Relaxed structures from a DFT study of interstitial Ni in HfO2 (P21/c)

They can include metastable forms, forms that only their symmetry keeps from distorting, and reference structures, such as a clean host or a free molecule. Many lattices were held, and may come from another functional. Learned potentials proposed many of the starting structures, and made any amorphous part.

A supercell with the defect (48 Hf, 1 Ni and 96 O atoms, charge +1, net moment 1 μB), relaxed in HSE06:
145
Lattice="-4.2489 10.3633 -5.2169 4.2489 10.3633 5.2169 11.0918 -5.1816 -5.2374" pbc="T T T"
Hf 7.738 5.393 -8.933
O 6.167 6.509 -7.958
O 6.727 8.995 -7.783
O 6.652 3.839 -7.728
O 8.474 11.224 -7.05
O 8.476 0.87 -7.037
O 8.454 6.022 -7.025
O 3.365 6.056 -7.031
Hf 5.259 10.153 -6.869
Hf 5.084 4.963 -6.76
Hf 7.291 2.363 -6.308
Hf 2.175 7.539 -6.313
Hf 7.323 7.542 -6.318
O 9.03 -1.731 -6.055
O 3.932 8.647 -6.065
O 9.007 3.448 -6.022
O 3.914 3.455 -6.031
O -1.217 8.635 -6.029
O 9.038 8.627 -6.047
O 10.856 -3.925 -5.36
O 10.862 1.26 -5.362
O 5.784 11.629 -5.372
O 5.733 1.247 -5.327
O 0.624 6.431 -5.337
O 5.734 6.442 -5.339
O 10.842 6.432 -5.321
O 0.597 11.625 -5.297
O 10.844 11.617 -5.348
O 6.246 9.102 -5.157
Ni 3.419 10.363 -5.227
O 6.216 3.923 -5.114
O 1.059 9.097 -5.082
O 8.042 1.711 -4.411
O 2.942 6.914 -4.429
O 8.045 6.898 -4.426
O -2.195 12.1 -4.407
O 2.91 12.082 -4.387
O 8.06 12.092 -4.425
Hf 9.781 -2.395 -4.183
Hf 9.761 2.805 -4.151
Hf 4.682 7.954 -4.151
Hf 4.65 2.804 -4.143
Hf -0.496 7.971 -4.137
Hf 9.762 7.983 -4.14
Hf -0.479 13.184 -4.137
Hf 4.667 13.188 -4.142
Hf 9.775 13.172 -4.143
Hf 12.027 0.221 -3.759
Hf 6.879 0.198 -3.7
Hf 1.76 5.398 -3.705
Hf 6.88 5.388 -3.702
Hf 11.986 5.397 -3.703
Hf 6.884 10.584 -3.72
Hf 11.979 10.575 -3.703
Hf 6.879 15.766 -3.705
Hf 1.584 10.574 -3.584
O 8.631 -0.866 -3.446
O 3.482 4.319 -3.425
O 8.592 4.309 -3.42
O -1.631 9.503 -3.404
O 3.426 9.494 -3.438
O 8.586 9.491 -3.427
O 3.477 14.671 -3.423
O 8.592 14.677 -3.423
O 10.454 1.323 -2.771
O 5.296 11.694 -2.752
O 5.333 1.335 -2.703
O 0.198 6.525 -2.73
O 5.31 6.514 -2.735
O 10.414 6.513 -2.723
O 0.116 11.732 -2.671
O 10.414 11.694 -2.728
O 5.306 16.881 -2.725
O 5.795 -1.331 -2.486
O 5.782 3.849 -2.502
O 10.894 3.839 -2.507
O 0.677 3.851 -2.514
O 0.638 9.04 -2.466
O 5.759 9.028 -2.535
O 10.892 9.027 -2.506
O 0.676 14.217 -2.496
O 5.785 14.208 -2.512
O 2.505 0.872 -1.81
O 7.666 0.869 -1.797
O 7.61 6.045 -1.813
O 12.725 6.042 -1.819
O 2.499 6.055 -1.817
O 2.461 11.23 -1.79
O 7.603 11.227 -1.824
O 2.499 16.413 -1.814
Hf 4.208 -0.22 -1.518
Hf -0.895 4.967 -1.535
Hf 4.211 4.975 -1.536
Hf 9.331 4.966 -1.533
Hf -0.935 10.143 -1.478
Hf 9.325 10.147 -1.536
Hf 4.213 10.165 -1.537
Hf -0.895 15.334 -1.522
Hf 4.212 15.324 -1.533
Hf 1.33 2.381 -1.097
Hf 6.409 2.41 -1.087
Hf 11.588 2.392 -1.1
Hf 1.33 7.559 -1.086
Hf 6.442 7.559 -1.095
Hf 11.553 7.553 -1.1
Hf 6.444 12.741 -1.096
Hf 1.311 12.759 -1.054
Hf 1.316 17.918 -1.094
O 8.15 3.449 -0.808
O 3.047 3.466 -0.811
O 13.29 3.465 -0.817
O 8.158 8.641 -0.813
O 3.049 8.652 -0.826
O 3.041 13.822 -0.805
O 4.876 6.44 -0.124
O 9.984 6.439 -0.118
O 4.871 11.621 -0.131
O 0.249 3.931 0.083
O 5.357 3.922 0.101
O 10.468 3.932 0.1
O 0.23 9.104 0.125
O 5.359 9.117 0.09
O 10.47 9.105 0.111
O 0.235 14.288 0.123
O 5.356 14.288 0.097
O 0.247 19.473 0.111
O 2.085 6.916 0.785
O 7.178 6.908 0.793
O 12.299 6.904 0.785
O 2.061 12.095 0.818
O 7.183 12.086 0.792
O 2.051 17.262 0.797
Hf 3.8 8.001 1.07
Hf 8.896 7.986 1.076
Hf 3.787 13.174 1.079
Hf 6.007 5.401 1.522
Hf 6.015 10.58 1.516
O 2.638 4.341 1.787
O 2.615 9.494 1.8
O 7.737 9.5 1.803
O 2.615 14.685 1.798
O 4.44 6.525 2.49
O 4.449 11.7 2.486
O 4.927 9.033 2.707
Hf 3.361 10.152 3.683
